Relaxed structures: amorphous Ti76Bi24 oxide

A learned potential made each cell by melting and quenching, and DFT then relaxed it at 0 K.

A cell of the glass, with its volume free (Bi8O64Ti26), relaxed in r2SCAN+rVV10:
98
Lattice="10.6987 0 0 0 10.6987 0 0 0 10.6987" pbc="T T T"
O 6.488 6.2 0.251
O 7.891 9.898 0.397
Ti 7.284 8.048 0.64
Bi 10.5 9.72 0.716
O 2.184 10.017 0.789
O 0.5 1.396 0.86
O 9.275 5.101 0.872
Ti 7.146 0.748 1.04
O 2.941 1.986 1.049
Ti 7.343 4.779 0.955
Ti 4.554 2.937 1.208
O 9.049 7.675 1.292
O 0.987 3.888 1.426
O 8.593 1.689 1.47
O 5.372 1.233 1.587
O 0.545 6.448 1.74
Ti 2.286 5.929 1.796
O 6.196 8.491 1.881
O 3.574 4.306 2.023
O 6.17 3.815 2.061
O 3.069 7.605 2.053
Ti 1.38 2.282 2.224
Ti 2.412 9.578 2.495
Ti 9.595 6.215 2.639
O 7.718 5.716 2.672
O 0.65 9.013 2.741
O 7.05 0.316 3.073
O 2.204 0.628 3.143
Ti 8.883 1.557 3.341
O 4.206 9.755 3.386
Ti 5.182 0.651 3.454
O 10.61 1.845 3.452
Bi 5.036 7.729 3.528
O 9.233 10.217 3.631
O 8.18 3.226 3.716
O 2.432 5.626 3.744
O 4.456 2.345 3.821
Ti 6.837 4.505 3.812
Ti 3.56 4.076 3.94
O 10.186 4.965 3.877
O 1.826 3.281 4.129
O 5.077 5.209 4.077
O 9.416 7.438 4.072
Ti 10.343 8.979 4.405
Ti 0.972 4.976 4.833
O 6.764 8.636 4.776
Ti 7.628 10.261 4.881
O 5.88 0.645 5.179
O 7.271 5.861 5.154
O 1.448 9.417 5.15
Bi 1.525 1.095 5.275
O 8.47 1.246 5.295
O 6.478 3.457 5.603
O 1.045 6.741 5.565
O 3.814 7.457 5.601
O 3.808 3.83 5.897
Ti 8.082 7.392 5.871
O 8.986 9.182 5.874
Ti 4.981 2.333 5.972
Bi 8.597 3.189 6.163
O 3.505 0.975 6.275
Ti 2.244 8.077 6.304
Bi 5.218 5.764 6.367
O 0.617 4.495 6.592
O 0.024 0.594 6.818
O 9.333 6.486 6.844
O 6.807 7.346 7.245
Ti 0.325 6.179 7.412
O 0.518 8.345 7.451
O 3.181 9.199 7.605
Ti 4.176 0.04 7.735
O 5.227 2.23 7.744
O 5.921 10.236 7.703
O 2.236 6.611 7.877
Ti 10.479 9.956 7.923
O 8.028 2.342 8.006
O 6.593 4.774 8.3
O 8.748 9.915 8.552
O 4.693 6.486 8.811
Ti 6.648 2.933 8.941
Ti 6.583 6.564 8.938
Bi 3.18 4.379 9.002
Ti 7.071 10.096 9.104
O 0.041 5.41 9.211
O 3.588 0.557 9.364
O 0.724 10.678 9.397
O 1.71 2.761 9.48
O 8.44 6.986 9.543
Bi 3.003 7.757 9.548
O 6.312 8.485 9.721
O 6.645 1.072 9.934
Ti 2.075 1.042 10.241
O 4.809 3.466 10.218
O 0.447 8.017 10.204
Bi 10.401 3.378 10.444
O 7.616 3.488 10.425
Ti 9.953 6.649 10.435
O 2.671 5.755 10.605

A cell of the glass, with its volume free (Bi8O64Ti26), relaxed in r2SCAN+rVV10:
98
Lattice="10.6948 0 0 0 10.6948 0 0 0 10.6948" pbc="T T T"
O 2.821 2.091 0.357
O 2.253 4.345 0.44
O 0.137 6.051 0.536
O 2.703 10.278 0.626
Ti 1.075 2.93 1.032
Ti 0.951 10.249 1.126
O 5.703 5.981 1.362
O 8.418 0.42 1.539
O 8.335 4.971 1.561
O 9.329 7.591 1.661
O 0.698 1.225 1.757
O 2.482 6.592 1.803
Bi 4.821 0.101 1.941
O 5.871 1.99 1.997
Bi 7.949 2.642 1.991
Ti 9.982 5.722 2.172
O 0.223 4.068 2.287
O 3.892 4.184 2.531
Ti 4.109 5.945 2.473
O 0.961 9.138 2.57
Ti 7.075 5.715 2.813
O 3.901 8.354 2.88
O 7.094 7.831 3.001
Bi 8.782 9.144 3.09
O 3.708 1.303 3.319
O 6.544 4.018 3.306
Ti 2.071 7.765 3.358
Ti 4.926 2.866 3.569
O 0.413 6.522 3.664
O 5.8 10.09 3.717
O 8.672 5.875 3.839
O 5.452 6.218 3.835
Ti 5.483 8.238 3.867
Bi 1.812 4.463 4.244
O 3.035 6.348 4.267
O 0.828 2.386 4.563
Bi 1.953 0.556 4.729
O 3.796 3.508 4.928
O 5.951 2.015 4.976
O 9.523 8.282 5.038
O 2.097 8.716 5.018
Ti 9.78 6.42 5.201
O 7.754 10.094 5.506
O 8.524 2.424 5.581
O 5.452 8.07 5.646
O 10.283 4.565 5.659
Ti 10.245 2.601 5.901
Bi 5.756 10.655 6.013
O 7.003 4.815 6.13
Bi 4.876 5.965 6.185
Ti 6.87 2.967 6.316
O 0.104 0.709 6.361
O 3.127 1.254 6.373
O 2.1 4.429 6.45
O 0.536 6.685 6.555
Ti 8.38 8.787 6.608
Ti 1.847 7.98 6.669
Ti 3.403 3.015 6.824
O 8.477 6.82 6.752
O 5.091 3.432 7.206
O 6.631 1.41 7.515
Ti 0.583 4.957 7.532
O 3.415 7.39 7.483
O 0.01 3.014 7.681
O 6.775 9.058 7.736
O 1.347 9.286 7.675
Ti 7.718 5.483 7.845
O 9.486 9.332 7.876
Ti 0.093 0.029 8.015
O 5.934 6.05 8.136
O 7.61 3.522 8.221
O 9.541 4.992 8.487
O 2.765 3.437 8.579
O 9.422 1.118 8.926
O 1.337 5.767 8.895
O 1.526 0.747 9.03
Ti 9.368 3.098 9.093
O 4.231 9.781 9.108
Ti 6.322 2.249 9.193
Ti 3.685 7.875 9.277
O 4.537 1.784 9.392
Ti 6.197 9.39 9.369
Ti 3.09 0.588 9.793
O 7.65 6.186 9.789
O 3.833 5.966 9.947
O 6.599 0.457 9.958
Ti 3.648 3.545 10.077
O 5.568 3.962 10.063
Ti 5.841 5.89 10.132
O 5.426 7.865 10.131
Bi 9.44 7.625 10.167
O 2.164 7.966 10.158
O 7.825 9.133 10.336
Ti 8.517 0.236 10.464
O 7.933 2.433 10.46
O 10.525 3.115 10.487
Ti 1.883 6.126 10.636
O 10.289 9.892 10.607

A cell of the glass, with its volume free (Bi8O64Ti26), relaxed in r2SCAN+rVV10:
98
Lattice="10.7254 0 0 0 10.7254 0 0 0 10.7254" pbc="T T T"
Ti 3.007 10.389 0.138
Ti 8.197 9.835 0.191
O 7.456 0.878 0.321
O 0.544 6.412 0.307
O 4.89 7.423 0.306
Ti 2.118 7.316 0.53
O 3.375 3.505 0.579
O 9.55 4.735 0.667
O 10.092 1.647 0.753
O 1.572 0.638 0.855
Ti 9.309 6.62 1.019
O 7.502 6.403 1.053
O 9.321 8.588 1.116
Bi 8.258 2.854 1.352
Ti 6.25 7.615 1.467
O 6.837 9.336 1.496
O 1.115 8.582 1.846
O 3.583 9.69 1.798
O 2.958 7.022 2.139
O 1.098 3.095 2.155
Bi 5.471 0.418 2.336
Ti 2.927 3.647 2.299
Ti 0.583 1.282 2.472
O 6.433 2.397 2.577
O 4.617 4.76 2.556
O 10.015 10.504 2.721
O 9.612 6.851 2.875
Ti 10.29 8.615 2.907
O 3.624 2.183 3.03
Ti 2.473 8.982 3.14
O 5.809 7.149 3.154
O 1.902 0.068 3.425
O 9.366 1.987 3.38
Ti 4.124 6.287 3.382
O 2.374 4.945 3.757
O 7.121 10.516 4.014
Bi 10.542 3.858 4.068
O 7.576 4.832 4.131
Ti 8.864 0.285 4.193
Bi 5.82 3.622 4.232
O 3.651 8.145 4.315
O 4.439 0.247 4.448
O 0.966 2.02 4.381
O 0.957 8.488 4.374
Ti 2.8 1.327 4.622
O 9.32 9.087 4.636
Bi 7.784 6.821 4.832
O 4.493 5.747 5.198
O 6.729 1.938 5.511
O 3.196 3.016 5.581
Ti 2.713 4.873 5.592
O 10.085 6.69 5.802
O 6.008 8.116 5.891
Ti 10.656 8.455 5.948
Bi 5.871 10.411 5.883
O 9.076 0.804 5.953
O 0.819 4.463 5.969
O 9.215 3.636 6.064
O 2.408 6.682 6.118
Ti 4.217 7.686 6.07
O 2.534 0.68 6.359
Ti 7.991 2.341 6.652
O 0.344 10.238 6.72
O 3.767 9.326 6.838
Ti 9.902 5.177 6.976
O 8.158 6.076 7.178
O 9.05 8.86 7.35
Bi 1.759 2.54 7.38
Ti 2.099 9.952 7.512
O 6.794 3.559 7.56
O 2.765 4.72 7.635
O 1.289 8.232 7.561
Ti 9.494 0.002 7.744
O 4.1 7.096 7.931
O 7.803 0.981 8.026
Ti 2.185 6.544 7.969
O 0.441 5.822 8.248
O 10.447 1.529 8.415
Ti 8.15 7.621 8.512
O 3.552 2.441 8.685
O 9.229 4.33 8.685
Ti 7.308 4.698 8.805
O 6.619 6.517 9
O 1.954 0.189 9.079
Bi 6.088 1.673 9.44
O 5.012 4.665 9.416
Ti 4.821 6.461 9.486
Ti 3.24 3.96 9.566
O 7.392 9.051 9.552
O 1.188 3.622 9.7
O 9.173 6.897 9.693
O 9.791 10.266 9.709
Ti 10.656 4.883 9.888
O 2.826 6.058 9.875
Ti 0.248 0.906 10.086
O 7.16 3.451 10.191
O 2.561 8.693 10.177
O 4.576 0.511 10.677

A cell of the glass, with its volume free (Bi8O64Ti26), relaxed in r2SCAN+rVV10:
98
Lattice="10.7803 0 0 0 10.7803 0 0 0 10.7803" pbc="T T T"
O 7.652 6.995 0.077
O 8.003 3.359 0.199
O 1.477 5.982 0.247
Ti 5.907 7.529 0.409
Ti 8.506 8.598 0.377
O 2.486 2.172 0.538
O 9.69 10.166 0.524
Bi 9.644 1.881 0.946
O 3.941 8.039 0.871
Ti 10.199 6.216 1.039
O 4.428 10.732 1.039
O 6.865 9.204 1.12
O 1.296 9.353 1.093
Ti 6.253 0.351 1.334
O 5.756 2.286 1.301
Ti 3.987 3.071 1.251
O 3.634 4.668 1.938
Bi 2.615 6.521 1.938
O 5.793 6.591 1.931
O 7.969 1.128 2.031
O 9.444 8.048 1.967
O 8.888 5.495 2.179
Ti 10.65 9.409 2.362
O 0.45 6.135 2.56
O 10.15 3.054 2.684
O 10.228 0.377 2.776
Bi 2.351 0.766 2.799
O 3.837 2.22 2.988
Bi 7.338 3.51 3.322
O 6.446 0.108 3.543
Ti 6.515 6.834 3.593
Ti 8.425 0.304 3.715
O 0.896 8.86 3.743
Ti 9.752 5.748 3.842
O 3.687 10.559 4.171
O 6.138 5.187 4.274
O 8.242 6.944 4.322
O 1.289 1.832 4.43
Ti 10.317 2.905 4.464
O 9.205 9.59 4.455
O 8.656 1.785 4.629
O 0.45 4.542 4.636
O 5.48 7.843 4.592
Ti 5.171 0.881 4.672
O 5.877 2.64 4.669
O 8.837 4.317 4.687
Bi 3.328 8.444 4.875
Bi 4.212 4.134 5.103
O 10.717 6.81 5.216
Ti 10.532 8.628 5.351
O 2.688 6.289 5.463
O 3.689 1.917 5.796
Ti 1.23 5.534 6.089
Ti 1.822 2.101 6.184
O 1.297 9.125 6.234
O 5.717 0.496 6.366
O 10.7 2.484 6.389
O 2.139 3.904 6.449
Bi 7.46 6.776 6.584
O 9.296 8.188 6.824
O 3.785 9.116 6.868
O 4.937 3.818 7.151
O 4.987 6.326 7.308
Ti 4.94 1.962 7.403
O 6.453 8.47 7.405
O 1.539 0.787 7.52
O 9.152 0.439 7.583
Ti 2.151 9.598 7.845
O 0.642 6.041 7.915
Ti 10.272 1.685 8.011
Ti 4.785 7.936 8.163
Bi 7.21 10.475 8.287
O 8.719 6.137 8.391
O 6.398 1.975 8.475
Ti 9.792 7.663 8.55
O 9.183 3.077 8.566
O 0.518 8.99 8.596
O 3.704 1.628 8.66
Ti 4.895 5.008 8.768
O 1.161 3.192 9.04
O 3.054 5.111 8.978
O 3.063 8.332 9.003
O 6.726 4.445 9.125
O 8.56 8.93 9.249
Ti 8.576 4.486 9.443
Ti 1.331 5.068 9.361
Ti 2.088 1.693 9.569
O 0.218 0.897 9.722
O 5.199 6.626 9.711
O 5.352 9.176 9.703
O 2.297 10.481 9.766
Ti 6.418 2.711 10.242
O 4.739 3.621 10.298
Ti 0.423 9.804 10.283
O 10.12 4.932 10.432
O 6.959 0.754 10.494
O 10.27 7.679 10.453
Ti 3.762 9.466 10.588

A cell of the glass, with its volume free (Bi8O64Ti26), relaxed in r2SCAN+rVV10:
98
Lattice="10.7133 0 0 0 10.7133 0 0 0 10.7133" pbc="T T T"
Ti 9.75 1.437 0.049
O 0.9 1.184 0.14
O 8.148 5.886 0.106
Ti 10.061 6.194 0.107
O 3.929 4.154 0.267
O 7.871 8.743 0.432
O 5.318 0.569 0.536
Ti 9.772 9.228 0.632
O 6.472 3.293 0.713
O 1.186 6.583 0.816
O 7.756 0.836 0.911
Ti 2.821 5.51 0.911
Ti 8.238 4.146 1
O 1.008 9.113 0.991
O 5.682 6.523 1.122
Ti 6.497 9.873 1.161
Bi 2.486 0.056 1.285
O 1.668 4.184 1.513
O 10.013 0.08 1.637
O 9.589 2.737 1.553
O 9.869 5.107 1.683
O 9.601 7.857 1.933
O 5.281 8.971 2.292
O 3.323 6.449 2.472
O 7.45 4.315 2.635
Bi 5.417 3.34 2.732
Ti 0.352 4.022 2.729
Ti 5.269 7.186 2.749
O 7.637 9.813 2.806
Bi 8.653 1.127 2.984
Bi 0.906 7.787 2.989
O 2.63 9.212 3.019
O 7.013 7.089 3.455
Ti 8.509 8.287 3.544
O 0.914 2.378 3.596
O 3.544 0.797 3.73
O 3.192 3.592 3.78
O 5.131 5.294 3.764
O 1.198 5.428 3.868
Ti 3.233 5.343 4.158
O 10.026 9.254 4.178
O 6.554 2.307 4.304
O 9.738 3.956 4.336
O 9.431 6.623 4.272
Ti 3.69 9.7 4.415
Ti 2.517 2.024 4.522
Bi 7.755 5.246 4.599
O 4.586 7.952 4.675
O 9.731 1.04 5.158
O 7.815 8.82 5.303
O 5.398 10.331 5.276
Ti 10.447 2.775 5.587
Ti 0.019 6.003 5.612
O 2.502 9.725 5.748
Ti 9.247 10.064 5.746
O 0.942 7.48 5.846
Ti 5.968 8.507 5.837
O 3.164 5.382 5.934
O 3.848 2.49 6.026
O 1.476 2.122 6.112
Bi 5.904 1.53 6.151
O 6.512 6.644 6.34
O 0.793 4.428 6.41
Ti 2.593 3.731 6.838
O 9.268 6.077 6.792
O 7.91 0.012 6.92
O 9.206 3.018 6.858
Ti 1.306 9.11 7.044
O 10.152 9.435 7.169
O 5.213 8.729 7.432
Ti 7.678 6.372 7.714
O 4.025 4.395 8.049
Bi 4.111 6.586 8.006
O 1.622 10.638 8.109
O 7.715 4.619 8.301
O 1.944 8 8.313
Ti 9.261 3.728 8.55
Ti 8.285 9.865 8.518
O 2.108 3.137 8.554
O 7.916 8.052 8.559
O 10.391 2.105 9.014
O 5.454 2.292 9.019
O 6.012 6.383 9.027
Ti 1.435 1.436 9.061
Bi 4.626 10.29 9.159
O 6.948 0.113 9.257
Ti 3.888 3.151 9.475
O 10.308 4.983 9.516
O 9.522 10.442 9.818
O 3.173 1.429 9.926
O 10.433 7.869 10.008
O 8.384 2.799 10.051
O 3.114 6.604 10.07
Ti 1.749 7.984 10.199
Ti 6.626 1.791 10.38
O 5.595 8.792 10.402
O 3.008 9.384 10.398
Ti 6.662 7.259 10.469

A cell of the glass, with its volume free (Bi8O64Ti26), relaxed in r2SCAN+rVV10:
98
Lattice="10.6291 0 0 0 10.6291 0 0 0 10.6291" pbc="T T T"
O 5.6 3.652 0.004
Ti 7.416 10.324 0.144
Ti 7.204 4.648 0.169
O 1.501 5.92 0.306
O 2.875 3.462 0.398
Ti 10.356 5.44 0.37
O 2.293 8.45 0.69
Ti 1.393 2.365 0.807
Ti 4.226 4.553 0.922
O 2.185 0.569 1.031
Bi 5.362 7.63 0.959
O 10.541 3.737 1.066
O 8.635 5.799 1.058
O 4.684 9.885 1.204
O 7.502 1.132 1.294
Ti 8.883 2.504 1.324
O 10.344 1.337 1.593
O 6.221 5.647 1.585
O 7.555 8.935 1.568
Ti 9.388 7.944 1.672
O 3.699 6.231 1.774
O 10.235 9.498 1.846
Ti 2.029 7.016 1.872
Ti 3.111 9.905 1.938
O 7.643 3.743 2.05
O 0.145 6.682 2.307
O 4.407 3.777 2.621
O 2.036 2.533 2.936
Ti 7.694 5.507 2.99
O 8.317 7.249 3.129
O 2.716 8.306 3.149
Ti 10.046 0.38 3.218
Bi 6.396 2.07 3.162
O 5.498 8.053 3.192
O 8.613 1.918 3.356
O 3.571 0.383 3.473
O 1.966 5.49 3.529
Ti 7.086 8.87 3.488
Ti 2.997 3.957 3.801
O 1.03 10.463 3.784
O 9.288 4.733 4.006
O 8.788 9.921 4.023
O 6.28 10.535 4.077
Ti 0.147 5.831 4.214
Ti 1.802 1.407 4.442
O 6.643 5.804 4.418
O 10.621 1.867 4.63
Bi 3.886 7.375 4.708
Ti 4.579 0.206 4.94
O 10.504 7.458 4.936
Ti 9.008 2.76 5.122
O 7.076 3.273 5.053
O 4.111 4.552 5.241
O 4.934 1.941 5.276
O 7.371 8.304 5.29
O 2.259 3.021 5.365
O 0.792 5.133 5.827
O 4.58 9.188 5.844
O 2.715 0.418 5.933
Ti 8.29 9.945 5.884
O 8.473 1.208 5.995
O 2.266 8.231 6.035
Ti 7.136 6.531 6.054
Ti 5.538 3.5 6.17
Ti 0.473 8.203 6.488
Ti 2.628 4.291 6.787
O 8.68 6.074 6.79
O 9.685 9.382 6.835
O 9.396 3.46 6.858
O 5.956 5.259 6.942
Ti 3.008 9.697 7.121
O 7.03 10.191 7.221
Ti 10.406 4.908 7.438
O 3.421 5.967 7.395
O 3.925 3.256 7.493
O 6.389 7.606 7.498
O 0.312 6.922 7.737
O 6.271 2.639 7.77
O 4.316 0.047 8.103
O 1.342 4.262 8.118
O 1.535 9.378 8.157
Bi 8.149 1.707 8.254
Ti 5.123 6.344 8.272
Ti 5.776 9.433 8.306
O 4.23 8.178 8.458
Bi 8.556 7.259 8.824
Bi 2.301 7.078 9.133
Bi 4.645 2.017 9.188
O 9.707 5.293 9.26
O 6.402 0.618 9.483
O 6.882 5.895 9.465
O 6.67 8.769 9.792
O 0.839 1.753 9.874
O 4.276 5.937 9.916
O 8.953 10.507 9.907
O 8.269 3.131 10.274
Bi 0.534 10.198 10.344
O 9.948 7.673 10.572
